Relaxed structures from a DFT study of the Σ17 (410)[001] symmetric tilt grain boundary in CsCl-type RuAl

They can include metastable forms and reference structures, such as a clean host or a free molecule. Learned potentials proposed many of the starting structures, and made any amorphous part.

One form of the boundary (66 Al and 66 Ru atoms, net moment 3 μB), relaxed in r2SCAN:
132
Lattice="5.9661 0 0 0 12.2994 0 0 0 24.4304" pbc="T T T"
Al 0 2.961 0.169
Al 2.983 2.959 0.166
Ru 1.493 7.645 0.571
Ru 4.473 7.645 0.571
Al 0 0.094 0.832
Al 2.983 0.098 0.832
Ru 1.489 4.738 1.341
Ru 4.477 4.738 1.341
Al 0 9.396 1.65
Al 2.983 9.393 1.652
Ru 1.492 1.883 1.973
Ru 4.474 1.883 1.973
Al 0 6.576 2.369
Al 2.983 6.572 2.381
Ru 1.494 11.239 2.595
Ru 4.472 11.239 2.595
Al 0 3.646 3.124
Al 2.983 3.636 3.126
Al 0 0.7 3.626
Al 2.983 0.724 3.647
Ru 1.491 8.323 3.584
Ru 4.475 8.323 3.584
Ru 1.525 5.501 4.234
Ru 4.441 5.501 4.234
Al 0 10.211 4.333
Al 2.983 10.217 4.335
Ru 1.471 2.404 4.973
Ru 4.495 2.404 4.973
Al 0 7.399 5.508
Al 2.983 7.404 5.538
Ru 1.491 12.038 5.485
Ru 4.475 12.038 5.485
Al 0 4.291 5.775
Ru 2.983 4.158 5.886
Al 0 10.693 6.93
Al 2.983 10.697 6.936
Al 0 1.322 7.068
Al 2.983 1.316 7.073
Ru 1.461 5.954 7.07
Ru 4.506 5.954 7.07
Ru 1.495 8.792 7.453
Ru 4.471 8.792 7.453
Al 0 4.332 8.384
Al 2.983 4.353 8.352
Ru 1.49 11.908 8.455
Ru 4.476 11.908 8.455
Al 0 7.166 8.839
Al 2.983 7.15 8.805
Ru 1.504 2.432 8.99
Ru 4.462 2.432 8.99
Al 0 9.982 9.452
Al 2.983 9.986 9.456
Ru 1.493 5.393 10.021
Ru 4.473 5.393 10.021
Al 0 0.704 10.235
Al 2.983 0.687 10.242
Ru 1.496 8.254 10.579
Ru 4.47 8.254 10.579
Al 0 3.509 10.956
Al 2.983 3.51 10.954
Ru 1.488 11.132 11.257
Ru 4.478 11.132 11.257
Al 0 6.51 11.773
Al 2.983 6.509 11.777
Ru 1.493 1.757 12.029
Ru 4.474 1.757 12.029
Al 0 9.338 12.384
Al 2.983 9.34 12.381
Ru 1.493 4.654 12.786
Ru 4.473 4.654 12.786
Al 0 12.206 13.048
Al 2.983 12.201 13.047
Ru 1.489 7.562 13.557
Ru 4.477 7.562 13.557
Al 0 2.903 13.865
Al 2.983 2.906 13.867
Ru 1.492 10.417 14.188
Ru 4.474 10.417 14.188
Al 0 5.723 14.584
Al 2.983 5.727 14.597
Ru 1.494 1.06 14.811
Ru 4.472 1.06 14.811
Al 0 8.653 15.34
Al 2.983 8.664 15.341
Ru 1.491 3.977 15.799
Ru 4.475 3.977 15.799
Al 0 11.599 15.841
Al 2.983 11.576 15.862
Ru 1.525 6.798 16.45
Ru 4.441 6.798 16.45
Al 0 2.088 16.549
Al 2.983 2.082 16.55
Ru 1.471 9.895 17.189
Ru 4.495 9.895 17.189
Ru 1.491 0.261 17.701
Ru 4.475 0.261 17.701
Al 0 4.9 17.723
Al 2.983 4.895 17.753
Al 0 8.008 17.99
Ru 2.983 8.142 18.101
Al 0 1.606 19.145
Al 2.983 1.602 19.151
Ru 1.461 6.345 19.285
Ru 4.506 6.345 19.285
Al 0 10.977 19.283
Al 2.983 10.983 19.288
Ru 1.495 3.507 19.668
Ru 4.471 3.507 19.668
Al 2.983 7.946 20.567
Al 0 7.967 20.599
Ru 1.49 0.392 20.671
Ru 4.476 0.392 20.671
Al 2.983 5.149 21.02
Al 0 5.133 21.054
Ru 1.504 9.867 21.205
Ru 4.462 9.867 21.205
Al 0 2.317 21.667
Al 2.983 2.313 21.671
Ru 1.493 6.907 22.236
Ru 4.473 6.907 22.236
Al 0 11.596 22.45
Al 2.983 11.612 22.457
Ru 1.496 4.045 22.795
Ru 4.47 4.045 22.795
Al 0 8.791 23.171
Al 2.983 8.789 23.17
Ru 1.488 1.168 23.473
Ru 4.478 1.168 23.473
Al 0 5.789 23.989
Al 2.983 5.79 23.992
Ru 1.493 10.543 24.244
Ru 4.474 10.543 24.244

One form of the boundary (34 Al and 34 Ru atoms, net moment 0.5 μB), relaxed in r2SCAN:
68
Lattice="2.983 0 0 0 12.2994 0 0 0 25.109" pbc="T T T"
Ru 1.492 7.615 0.171
Al 0 0 0.568
Ru 1.492 4.685 0.965
Al 0 9.403 1.268
Ru 1.492 1.814 1.687
Al 0 6.524 1.98
Ru 1.492 11.23 2.324
Al 0 3.538 2.827
Ru 1.492 8.314 3.112
Al 0 0.731 3.459
Ru 1.492 5.386 3.778
Al 0 10.272 4.07
Ru 1.492 2.433 4.777
Al 0 7.031 4.935
Ru 1.492 12.008 5.308
Al 0 4.349 5.517
Ru 1.492 8.939 5.688
Al 0 1.36 6.845
Ru 1.492 6.038 6.845
Al 0 10.759 6.845
Ru 1.492 8.939 8.003
Al 0 4.349 8.173
Ru 1.492 12.008 8.383
Al 0 7.031 8.756
Ru 1.492 2.433 8.913
Al 0 10.272 9.62
Ru 1.492 5.386 9.913
Al 0 0.731 10.232
Ru 1.492 8.314 10.579
Al 0 3.538 10.863
Ru 1.492 11.23 11.366
Al 0 6.524 11.71
Ru 1.492 1.814 12.003
Al 0 9.403 12.423
Ru 1.492 4.685 12.725
Al 0 0 13.122
Ru 1.492 7.615 13.52
Al 0 2.896 13.822
Ru 1.492 10.485 14.242
Al 0 5.776 14.535
Ru 1.492 1.069 14.879
Al 0 8.761 15.382
Ru 1.492 3.985 15.666
Al 0 11.568 16.013
Ru 1.492 6.914 16.332
Al 0 2.027 16.625
Ru 1.492 9.866 17.332
Al 0 5.269 17.489
Ru 1.492 0.291 17.862
Al 0 7.951 18.072
Ru 1.492 3.36 18.242
Al 0 1.54 19.4
Ru 1.492 6.262 19.4
Al 0 10.94 19.4
Ru 1.492 3.36 20.557
Al 0 7.951 20.728
Ru 1.492 0.291 20.937
Al 0 5.269 21.31
Ru 1.492 9.866 21.468
Al 0 2.027 22.174
Ru 1.492 6.914 22.467
Al 0 11.568 22.786
Ru 1.492 3.985 23.133
Al 0 8.761 23.418
Ru 1.492 1.069 23.921
Al 0 5.776 24.264
Ru 1.492 10.485 24.557
Al 0 2.896 24.977

One form of the boundary (34 Al and 34 Ru atoms, net moment 2.8 μB), relaxed in r2SCAN:
68
Lattice="2.983 0 0 0 12.2994 0 0 0 25.0909" pbc="T T T"
Al 1.492 1.475 0.127
Ru 0 6.15 0.56
Al 1.492 10.824 0.992
Ru 0 3.249 1.203
Al 1.492 7.948 1.701
Ru 0 0.344 1.979
Al 1.492 5.117 2.286
Ru 0 9.718 2.88
Al 1.492 2.123 3.007
Ru 0 6.897 3.536
Al 1.492 11.596 3.8
Ru 0 4.019 3.97
Al 1.492 8.553 4.822
Ru 0 1.018 4.955
Al 1.492 5.812 5.288
Al 1.492 2.908 5.554
Ru 0 10.458 5.653
Al 1.492 0.05 6.832
Ru 0 4.483 6.832
Ru 0 7.497 6.832
Ru 0 10.458 8.012
Al 1.492 2.908 8.111
Al 1.492 5.812 8.377
Ru 0 1.018 8.709
Al 1.492 8.553 8.843
Ru 0 4.019 9.695
Al 1.492 11.596 9.865
Ru 0 6.897 10.129
Al 1.492 2.123 10.658
Ru 0 9.718 10.785
Al 1.492 5.117 11.379
Ru 0 0.344 11.685
Al 1.492 7.948 11.964
Ru 0 3.249 12.461
Al 1.492 10.824 12.673
Ru 0 6.15 13.105
Al 1.492 1.475 13.537
Ru 0 9.05 13.749
Al 1.492 4.351 14.246
Ru 0 11.956 14.525
Al 1.492 7.182 14.831
Ru 0 2.581 15.425
Al 1.492 10.177 15.552
Ru 0 5.403 16.081
Al 1.492 0.703 16.345
Ru 0 8.281 16.515
Al 1.492 3.746 17.367
Ru 0 11.282 17.501
Al 1.492 6.488 17.833
Al 1.492 9.391 18.1
Ru 0 1.841 18.198
Ru 0 4.802 19.378
Ru 0 7.816 19.378
Al 1.492 12.249 19.378
Ru 0 1.841 20.557
Al 1.492 9.391 20.656
Al 1.492 6.488 20.923
Ru 0 11.282 21.255
Al 1.492 3.746 21.388
Ru 0 8.281 22.24
Al 1.492 0.703 22.41
Ru 0 5.403 22.674
Al 1.492 10.177 23.203
Ru 0 2.581 23.331
Al 1.492 7.182 23.924
Ru 0 11.956 24.231
Al 1.492 4.351 24.509
Ru 0 9.05 25.007

One form of the boundary (34 Al and 34 Ru atoms), relaxed in r2SCAN:
68
Lattice="2.983 0 0 0 12.2994 0 0 0 25.1734" pbc="T T T"
Al 1.492 1.202 0.09
Ru 0 5.845 0.57
Al 1.492 10.543 1.016
Ru 0 2.929 1.2
Al 1.492 7.704 1.714
Ru 0 0.101 1.96
Al 1.492 4.727 2.28
Ru 0 9.491 2.939
Al 1.492 1.827 3.074
Ru 0 6.53 3.439
Al 1.492 11.385 3.726
Ru 0 3.649 4.026
Al 1.492 8.158 4.571
Ru 0 0.685 5.082
Al 1.492 5.472 5.109
Al 1.492 2.681 5.715
Ru 1.492 10.148 5.931
Ru 0 4.578 6.833
Ru 0 8.021 6.846
Al 1.492 0.232 7.09
Ru 0 10.691 7.97
Al 1.492 3.219 8.238
Al 1.492 6.089 8.285
Ru 0 1.329 8.809
Al 1.492 8.854 8.935
Ru 0 4.353 9.766
Al 1.492 11.846 9.908
Ru 0 7.143 10.132
Al 1.492 2.435 10.752
Ru 0 9.992 10.817
Al 1.492 5.403 11.467
Ru 0 0.632 11.731
Al 1.492 8.233 11.992
Ru 0 3.534 12.535
Al 1.492 11.097 12.677
Ru 0 6.454 13.157
Al 1.492 1.756 13.603
Ru 0 9.371 13.786
Al 1.492 4.595 14.3
Ru 0 12.198 14.547
Al 1.492 7.573 14.867
Ru 0 2.808 15.526
Al 1.492 10.472 15.661
Ru 0 5.77 16.025
Al 1.492 0.915 16.313
Ru 0 8.65 16.613
Al 1.492 4.141 17.157
Al 1.492 6.827 17.696
Ru 0 11.615 17.669
Al 1.492 9.618 18.302
Ru 1.492 2.151 18.518
Ru 0 4.278 19.432
Ru 0 7.721 19.42
Al 1.492 12.067 19.677
Ru 0 1.608 20.557
Al 1.492 9.081 20.825
Al 1.492 6.21 20.872
Ru 0 10.971 21.396
Al 1.492 3.446 21.522
Ru 0 7.946 22.352
Al 1.492 0.453 22.494
Ru 0 5.156 22.718
Al 1.492 9.864 23.338
Ru 0 2.308 23.404
Al 1.492 6.896 24.054
Ru 0 11.668 24.317
Al 1.492 4.066 24.578
Ru 0 8.765 25.121

The cleaved cell (66 Al and 66 Ru atoms, net moment 11.9 μB), relaxed in r2SCAN:
132
Lattice="5.9661 0 0 0 12.2994 0 0 0 37.4606" pbc="T T F"
Al 0 10.404 7.015
Al 2.983 10.402 7.015
Ru 1.49 6.147 7.326
Ru 4.477 6.147 7.326
Al 0 1.168 7.713
Al 2.983 1.167 7.714
Ru 1.491 8.63 7.899
Ru 4.475 8.63 7.899
Al 0 4.247 8.33
Al 2.983 4.245 8.331
Ru 1.492 11.681 8.521
Ru 4.474 11.681 8.521
Ru 1.491 2.384 9.227
Ru 4.475 2.384 9.227
Al 0 7.015 9.207
Al 2.983 7.016 9.203
Al 0 9.894 9.723
Al 2.983 9.894 9.722
Ru 1.493 5.227 10.138
Ru 4.473 5.227 10.138
Al 0 0.523 10.39
Al 2.983 0.528 10.395
Ru 1.494 8.153 10.886
Ru 4.473 8.153 10.886
Al 0 3.398 11.14
Al 2.983 3.396 11.144
Ru 1.492 11.019 11.492
Ru 4.475 11.019 11.492
Al 0 6.343 11.955
Al 2.983 6.336 11.956
Ru 1.487 1.608 12.206
Ru 4.479 1.608 12.206
Al 0 9.246 12.66
Al 2.983 9.253 12.661
Ru 1.487 4.508 12.963
Ru 4.48 4.508 12.963
Al 0 12.076 13.275
Al 2.983 12.076 13.276
Ru 1.495 7.436 13.756
Ru 4.471 7.436 13.756
Al 0 2.746 14.041
Al 2.983 2.726 14.01
Ru 1.489 10.313 14.457
Ru 4.478 10.313 14.457
Al 2.983 5.586 14.737
Al 0 5.592 14.757
Ru 1.489 0.905 15.029
Ru 4.477 0.905 15.029
Al 0 8.537 15.567
Al 2.983 8.575 15.566
Ru 1.5 3.846 15.968
Ru 4.466 3.846 15.968
Al 0 11.427 16.195
Al 2.983 11.425 16.196
Ru 1.507 6.595 16.583
Ru 4.459 6.595 16.583
Al 0 1.978 16.725
Al 2.983 1.96 16.709
Ru 1.486 9.737 17.509
Ru 4.48 9.737 17.509
Ru 1.49 0.273 17.949
Ru 4.477 0.273 17.949
Ru 0 4.801 17.954
Al 2.983 4.81 17.974
Al 0 7.827 18.105
Al 2.983 7.862 18.112
Al 0 1.711 19.343
Al 2.983 1.705 19.347
Ru 1.507 6.402 19.499
Ru 4.46 6.402 19.499
Al 0 11.03 19.484
Al 2.983 11.019 19.481
Ru 1.493 3.608 19.96
Ru 4.473 3.608 19.96
Al 0 8.122 20.722
Al 2.983 8.155 20.736
Ru 1.493 0.492 20.89
Ru 4.473 0.492 20.89
Al 0 5.287 21.27
Al 2.983 5.282 21.282
Ru 1.484 10.019 21.454
Ru 4.483 10.019 21.454
Al 0 2.411 21.898
Al 2.983 2.397 21.92
Ru 1.496 7.064 22.414
Ru 4.471 7.064 22.414
Al 0 11.758 22.695
Al 2.983 11.75 22.697
Ru 1.489 4.172 23.011
Ru 4.478 4.172 23.011
Al 0 8.913 23.387
Al 2.983 8.922 23.386
Ru 1.488 1.299 23.722
Ru 4.478 1.299 23.722
Al 0 5.947 24.175
Al 2.983 5.941 24.18
Ru 1.489 10.675 24.477
Ru 4.478 10.675 24.477
Al 0 3.115 24.811
Al 2.983 3.115 24.807
Ru 1.493 7.786 25.231
Ru 4.473 7.786 25.231
Al 0 0.185 25.514
Al 2.983 0.188 25.51
Ru 1.491 4.888 25.971
Ru 4.476 4.888 25.971
Al 0 9.571 26.283
Al 2.983 9.587 26.262
Ru 1.491 2.003 26.577
Ru 4.475 2.003 26.577
Al 0 6.701 27.03
Al 2.983 6.696 27.027
Ru 1.49 11.369 27.338
Ru 4.476 11.369 27.338
Al 2.983 3.745 27.715
Al 0 3.756 27.725
Ru 1.489 8.53 28.208
Ru 4.478 8.53 28.208
Al 0 0.875 28.26
Al 2.983 0.877 28.264
Ru 1.481 5.591 28.901
Ru 4.486 5.591 28.901
Al 2.983 10.406 29.135
Al 0 10.392 29.172
Ru 1.482 2.521 29.551
Ru 4.484 2.521 29.551
Al 2.983 7.357 29.821
Ru 0 7.443 29.953
Ru 1.488 0.025 30.137
Ru 4.479 0.025 30.137
Al 0 4.326 30.446
Al 2.983 4.302 30.399

The cleaved cell (66 Al and 66 Ru atoms), relaxed in r2SCAN:
132
Lattice="5.9661 0 0 0 12.2994 0 0 0 37.4606" pbc="T T F"
Al 0 10.449 6.476
Al 2.983 10.449 6.476
Al 0 1.145 7.202
Al 2.983 1.144 7.203
Ru 1.492 8.754 7.418
Ru 4.475 8.754 7.418
Al 0 4.117 7.953
Al 2.983 4.118 7.956
Ru 1.493 11.69 8.03
Ru 4.474 11.69 8.03
Al 0 7.079 8.576
Al 2.983 7.077 8.575
Ru 1.492 2.337 8.733
Ru 4.475 2.337 8.733
Al 0 9.889 9.215
Al 2.983 9.888 9.215
Ru 1.49 5.274 9.513
Ru 4.476 5.274 9.513
Al 0 0.506 9.898
Al 2.983 0.509 9.903
Ru 1.493 8.135 10.356
Ru 4.473 8.135 10.356
Al 0 3.423 10.627
Al 2.983 3.424 10.63
Ru 1.491 11.014 10.988
Ru 4.475 11.014 10.988
Al 0 6.335 11.397
Al 2.983 6.327 11.395
Ru 1.488 1.617 11.692
Ru 4.478 1.617 11.692
Al 0 9.235 12.127
Al 2.983 9.241 12.127
Ru 1.488 4.51 12.437
Ru 4.479 4.51 12.437
Al 0 12.083 12.762
Al 2.983 12.081 12.763
Ru 1.496 7.428 13.219
Ru 4.471 7.428 13.219
Al 0 2.744 13.519
Al 2.983 2.728 13.493
Ru 1.489 10.307 13.93
Ru 4.478 10.307 13.93
Al 0 5.599 14.224
Al 2.983 5.592 14.209
Ru 1.49 0.903 14.515
Ru 4.477 0.903 14.515
Al 0 8.53 15.035
Al 2.983 8.566 15.034
Ru 1.498 3.854 15.427
Ru 4.469 3.854 15.427
Al 0 11.423 15.669
Al 2.983 11.421 15.67
Ru 1.504 6.596 16.056
Ru 4.462 6.596 16.056
Al 0 1.988 16.205
Al 2.983 1.97 16.188
Ru 1.487 9.735 16.98
Ru 4.48 9.735 16.98
Ru 1.49 0.269 17.424
Ru 4.477 0.269 17.424
Ru 0 4.801 17.422
Al 2.983 4.811 17.445
Al 0 7.829 17.579
Al 2.983 7.86 17.584
Al 0 1.701 18.818
Al 2.983 1.697 18.822
Ru 1.506 6.402 18.971
Ru 4.461 6.402 18.971
Al 0 11.024 18.959
Al 2.983 11.016 18.956
Ru 1.492 3.601 19.422
Ru 4.474 3.601 19.422
Al 0 8.116 20.198
Al 2.983 8.147 20.21
Ru 1.492 0.485 20.366
Ru 4.474 0.485 20.366
Al 0 5.28 20.736
Al 2.983 5.275 20.746
Ru 1.486 10.012 20.928
Ru 4.481 10.012 20.928
Al 0 2.409 21.366
Al 2.983 2.392 21.389
Ru 1.495 7.056 21.889
Ru 4.472 7.056 21.889
Al 0 11.747 22.175
Al 2.983 11.745 22.174
Ru 1.489 4.167 22.477
Ru 4.477 4.167 22.477
Al 0 8.91 22.859
Al 2.983 8.914 22.862
Ru 1.488 1.296 23.192
Ru 4.479 1.296 23.192
Al 0 5.938 23.653
Al 2.983 5.938 23.651
Ru 1.493 10.666 23.958
Ru 4.474 10.666 23.958
Al 0 3.118 24.277
Al 2.983 3.107 24.273
Ru 1.491 7.782 24.702
Ru 4.476 7.782 24.702
Al 0 0.183 24.979
Al 2.983 0.19 24.98
Ru 1.5 4.883 25.448
Ru 4.467 4.883 25.448
Al 0 9.569 25.765
Al 2.983 9.558 25.777
Ru 1.485 2.007 26.047
Ru 4.482 2.007 26.047
Al 0 6.7 26.511
Al 2.983 6.727 26.513
Ru 1.492 11.378 26.799
Ru 4.475 11.378 26.799
Al 2.983 3.717 27.2
Al 0 3.77 27.217
Al 0 0.864 27.733
Al 2.983 0.883 27.735
Ru 1.45 8.531 27.689
Ru 4.517 8.531 27.689
Ru 1.505 5.582 28.314
Ru 4.462 5.582 28.314
Al 0 10.403 28.641
Al 2.983 10.395 28.582
Ru 1.46 2.524 29.004
Ru 4.507 2.524 29.004
Al 2.983 7.508 29.325
Ru 1.499 0.025 29.603
Ru 4.467 0.025 29.603
Ru 0 7.211 29.561
Al 2.983 4.276 29.987
Al 0 4.38 30.075
Ru 1.685 6.224 30.985
Ru 4.281 6.224 30.985

The cleaved cell (66 Al and 66 Ru atoms, net moment 10 μB), relaxed in r2SCAN:
132
Lattice="5.9661 0 0 0 12.2994 0 0 0 37.4167" pbc="T T F"
Al 0 10.744 6.997
Al 2.983 10.694 7.032
Ru 1.47 6.457 7.32
Ru 4.497 6.457 7.32
Al 0 1.505 7.708
Al 2.983 1.489 7.715
Ru 1.447 8.946 7.919
Ru 4.52 8.946 7.919
Al 0 4.541 8.332
Al 2.983 4.553 8.327
Ru 1.487 12.006 8.533
Ru 4.479 12.006 8.533
Ru 1.492 2.686 9.239
Ru 4.474 2.686 9.239
Al 0 7.291 9.202
Al 2.983 7.316 9.182
Al 0 10.221 9.743
Ru 2.983 10.161 9.73
Ru 1.493 5.526 10.133
Ru 4.473 5.526 10.133
Al 2.983 0.837 10.407
Al 0 0.85 10.408
Ru 1.479 8.435 10.891
Ru 4.487 8.435 10.891
Al 0 3.689 11.151
Al 2.983 3.693 11.151
Ru 1.487 11.346 11.522
Ru 4.479 11.346 11.522
Al 0 6.568 11.967
Al 2.983 6.599 11.953
Ru 1.491 1.899 12.243
Ru 4.475 1.899 12.243
Al 2.983 9.553 12.649
Al 0 9.554 12.658
Ru 1.494 4.773 12.974
Ru 4.473 4.773 12.974
Al 0 0.143 13.39
Al 2.983 0.127 13.36
Ru 1.491 7.724 13.716
Ru 4.476 7.724 13.716
Al 0 2.998 14.073
Al 2.983 2.999 14.073
Ru 1.492 10.613 14.431
Ru 4.474 10.613 14.431
Al 0 5.857 14.747
Al 2.983 5.861 14.747
Ru 1.497 1.225 15.186
Ru 4.47 1.225 15.186
Al 0 8.843 15.54
Al 2.983 8.835 15.536
Ru 1.492 4.091 15.918
Ru 4.474 4.091 15.918
Al 0 11.675 16.2
Al 2.983 11.675 16.196
Ru 1.489 6.963 16.511
Ru 4.478 6.963 16.511
Al 0 2.345 17.006
Al 2.983 2.349 17.021
Ru 1.497 9.935 17.437
Ru 4.469 9.935 17.437
Al 0 5.174 17.701
Al 2.983 5.182 17.696
Ru 1.495 0.411 17.988
Ru 4.471 0.411 17.988
Al 0 8.067 18.182
Al 2.983 8.06 18.178
Ru 1.5 3.501 19.038
Ru 4.466 3.501 19.038
Ru 1.491 6.393 19.429
Ru 4.476 6.393 19.429
Al 0 10.924 19.371
Al 2.983 10.956 19.41
Al 0 1.591 19.499
Al 2.983 1.581 19.544
Al 0 7.823 20.826
Al 2.983 7.825 20.814
Ru 1.463 0.203 20.931
Ru 4.504 0.203 20.931
Al 0 4.876 20.926
Al 2.983 4.856 20.905
Ru 1.494 9.725 21.387
Ru 4.472 9.725 21.387
Ru 2.983 2.162 21.954
Al 0 2.075 22.053
Ru 1.494 6.622 22.381
Ru 4.472 6.622 22.381
Al 0 11.418 22.716
Al 2.983 11.418 22.694
Ru 1.483 3.93 22.94
Ru 4.484 3.93 22.94
Al 0 8.564 23.374
Al 2.983 8.561 23.372
Ru 1.516 0.994 23.728
Ru 4.451 0.994 23.728
Al 0 5.694 24.233
Al 2.983 5.674 24.215
Ru 1.492 10.348 24.452
Ru 4.475 10.348 24.452
Al 0 2.826 24.791
Al 2.983 2.835 24.791
Ru 1.495 7.49 25.226
Ru 4.471 7.49 25.226
Al 0 12.133 25.534
Al 2.983 12.146 25.517
Ru 1.492 4.572 25.948
Ru 4.474 4.572 25.948
Al 0 9.267 26.295
Al 2.983 9.271 26.296
Ru 1.489 1.695 26.543
Ru 4.477 1.695 26.543
Al 0 6.386 27.035
Al 2.983 6.385 27.037
Ru 1.493 11.071 27.328
Ru 4.473 11.071 27.328
Al 0 3.434 27.712
Al 2.983 3.434 27.715
Al 0 0.573 28.243
Al 2.983 0.575 28.236
Ru 1.491 8.23 28.205
Ru 4.475 8.23 28.205
Ru 1.492 5.227 28.899
Ru 4.475 5.227 28.899
Al 0 10.09 29.125
Al 2.983 10.083 29.126
Ru 1.493 2.186 29.546
Ru 4.473 2.186 29.546
Al 0 7.007 29.715
Al 2.983 7.009 29.715
Ru 1.498 12 30.119
Ru 4.468 12 30.119
Al 0 3.964 30.418
Al 2.983 3.967 30.419
